Relaxed surfaces of MgIn2GeN4 (I-42m)

Miller indices refer to the conventional cell with roughly a = 4.8 Å, c = 9.3 Å. A slab's termination, or an adsorbate's site, needn't be the most stable one. Unless it was free, the lattice is the bulk crystal's, which may come from another functional.

A (110) slab (4 Ge, 8 In, 4 Mg and 16 N atoms), relaxed in r2SCAN+rVV10 with the first 16 atoms held:
32
Lattice="5.7548 0 0 -1.7036 5.4968 0 0 0 26.4282" pbc="T T F"
N 4.928 0.609 10.584
In 2.877 0 10.723
In -0.852 2.748 10.723
N 1.199 3.357 10.861
Mg 0 0 12.43
N 1.921 0.877 12.43
Ge 2.026 2.748 12.43
N 3.783 3.402 12.43
N 1.199 3.357 13.998
In 2.877 0 14.137
In -0.852 2.748 14.137
N 4.928 0.609 14.275
Ge 0 0 15.844
N 1.757 0.654 15.844
Mg 2.026 2.748 15.844
N 3.947 3.625 15.844
N 1.236 3.331 7.153
In -0.673 2.696 7.425
In 1.277 5.341 7.425
N 4.893 0.635 7.478
Ge 5.748 0.005 9.001
N 1.748 0.663 8.988
Mg 2.048 2.732 8.982
N 3.936 3.631 8.988
N 4.912 0.621 17.404
In 2.878 0.005 17.597
In 4.898 2.746 17.597
N 1.163 3.384 17.682
Ge 2.223 2.603 18.978
Mg -1.609 5.427 19.13
N 1.873 0.89 19.289
N 3.756 3.444 19.289

A (102) slab (7 Ge, 14 In, 7 Mg and 28 N atoms), relaxed in r2SCAN+rVV10:
56
Lattice="4.8284 0 0 0 13.3827 0 0 0 24.6939" pbc="T T F"
N 3.58 6.547 7.153
N 3.406 13.126 7.349
N 3.791 3.27 7.395
Mg 2.565 4.87 7.398
N 3.54 10.113 7.351
In 2.568 1.635 7.497
In 2.581 8.274 7.467
Ge 2.606 11.561 7.678
Ge 4.803 3.22 8.933
N 1.098 4.711 8.907
In 4.786 6.542 8.902
N 1.231 11.533 8.889
N 1.09 1.692 9.012
Mg 4.827 9.856 8.999
In 0.003 13.267 8.986
N 1.262 8.242 9.185
N 3.701 3.121 10.48
In 2.395 4.834 10.633
Mg 2.397 1.479 10.682
N 3.524 6.649 10.704
Ge 2.388 8.134 10.694
N 3.494 9.665 10.659
In 2.39 11.486 10.753
N 3.69 13.189 10.828
N 1.293 8.068 12.217
N 1.061 1.239 12.289
In 4.793 3.099 12.323
Mg 4.809 6.414 12.347
Ge 4.791 13.106 12.347
In 4.793 9.73 12.371
N 1.061 11.59 12.405
N 1.293 4.761 12.477
In 2.39 1.343 13.941
N 3.69 13.022 13.866
N 3.494 3.164 14.035
Ge 2.388 4.695 14
N 3.524 6.18 13.99
Mg 2.397 11.35 14.012
In 2.395 7.995 14.061
N 3.701 9.708 14.213
N 1.262 4.586 15.509
Mg 4.827 2.973 15.695
N 1.09 11.136 15.682
In 0.003 12.945 15.708
N 1.231 1.296 15.805
In 4.786 6.286 15.792
N 1.098 8.118 15.787
Ge 4.803 9.609 15.761
Ge 2.606 1.268 17.016
In 2.581 4.555 17.227
In 2.568 11.193 17.197
N 3.54 2.716 17.342
Mg 2.565 7.959 17.296
N 3.791 9.559 17.299
N 3.406 13.086 17.345
N 3.58 6.282 17.541

A (001) slab (3 Ge, 6 In, 3 Mg and 12 N atoms), relaxed in r2SCAN+rVV10 with the first 8 atoms held:
24
Lattice="4.8284 0 0 0 4.8284 0 0 0 27.2111" pbc="T T F"
Ge 0 0 11.803
Mg 2.414 2.414 11.803
N 3.719 1.109 12.829
N 1.109 3.719 12.829
In 2.414 0 14.119
In 0 2.414 14.119
N 1.305 1.305 15.409
N 3.523 3.523 15.409
Ge 2.414 2.414 7.048
Mg 0 0 7.21
N 3.537 1.292 8.168
N 1.292 3.537 8.168
In 2.414 0 9.483
In 0 2.414 9.483
N 1.113 1.113 10.775
N 3.715 3.715 10.775
Ge 2.414 2.414 16.431
Mg 0 0 16.481
N 3.489 1.34 17.488
N 1.34 3.489 17.488
In 2.414 0 18.785
In 0 2.414 18.785
N 0.462 0.462 19.74
N 4.366 4.366 19.74

A (112) slab (4 Ge, 8 In, 4 Mg and 16 N atoms), relaxed in r2SCAN+rVV10 with the first 12 atoms held:
32
Lattice="5.7548 0 0 0 6.8284 0 0 0 25.1107" pbc="T T F"
Mg 1.704 0 11.79
In 4.581 1.707 11.79
Ge 1.704 3.414 11.79
In 4.581 5.121 11.79
N 2.53 1.846 12.399
N 5.701 3.414 12.444
N 2.53 4.983 12.399
N 5.537 0 12.667
Ge 5.433 0 14.539
In 2.555 1.707 14.539
Mg 5.433 3.414 14.539
In 2.555 5.121 14.539
N 5.504 0 7.751
In 0.866 1.56 8.894
In 0.866 5.268 8.894
Ge 4.064 0 9.035
Mg 3.684 3.414 9.335
N 2.231 0 9.57
N 4.615 1.674 9.711
N 4.615 5.155 9.711
N 1.71 3.414 9.77
N 3.672 0 15.126
N 0.517 1.536 15.189
N 0.517 5.292 15.189
N 3.513 3.414 15.351
Mg 3.543 0 17.215
In 0.247 1.864 17.315
Ge 3.305 3.414 17.28
In 0.247 4.965 17.315
N 1.529 3.414 17.776
N 4.013 1.813 17.862
N 4.013 5.016 17.862

A (110) slab (8 Ge, 16 In, 8 Mg and 32 N atoms), relaxed in r2SCAN+rVV10:
64
Lattice="6.8284 0 0 0 9.2651 0 0 0 27.9968" pbc="T T F"
N 1.827 8.314 7.202
N 5.002 8.314 7.202
Mg 0 9.094 7.393
Ge 3.414 9.016 7.463
N 3.414 1.266 8.59
In 1.665 6.721 8.682
In 5.163 6.721 8.682
N 0 5.489 8.811
N 0 1.164 8.977
In 1.701 2.403 9.015
In 5.127 2.403 9.015
N 3.414 5.617 9.07
N 1.57 8.25 10.462
N 5.258 8.25 10.462
Mg 0 4.681 10.647
Ge 3.414 4.698 10.633
Ge 0 9.244 10.561
Mg 3.414 9.231 10.564
N 1.851 3.64 10.675
N 4.977 3.64 10.675
N 0 1.029 12.124
N 3.414 5.707 12.209
In 1.702 7 12.215
In 5.126 7 12.215
N 3.414 1.018 12.396
In 1.706 2.304 12.355
In 5.123 2.304 12.355
N 0 5.713 12.475
Mg 0 0.017 13.983
Ge 3.414 0.018 13.986
N 1.57 3.623 14.029
N 5.259 3.623 14.029
Mg 3.414 4.649 14.014
Ge 0 4.65 14.011
N 1.844 8.256 13.968
N 4.984 8.256 13.968
N 3.414 1.08 15.522
N 0 5.65 15.601
In 1.708 6.937 15.641
In 5.12 6.937 15.641
N 0 1.075 15.788
In 1.712 2.367 15.782
In 5.116 2.367 15.782
N 3.414 5.661 15.873
N 1.563 8.272 17.322
N 5.266 8.272 17.322
Mg 3.414 0.049 17.35
Ge 0 0.065 17.364
Mg 0 4.599 17.433
Ge 3.414 4.611 17.436
N 1.844 3.618 17.535
N 4.984 3.618 17.535
N 0 0.984 18.927
N 3.414 5.796 19.02
In 1.713 7.035 18.982
In 5.116 7.035 18.982
N 3.414 0.857 19.186
In 1.749 2.089 19.315
In 5.08 2.089 19.315
N 0 5.899 19.407
Ge 0 4.383 20.534
Mg 3.414 4.461 20.604
N 1.588 3.682 20.795
N 5.241 3.682 20.795
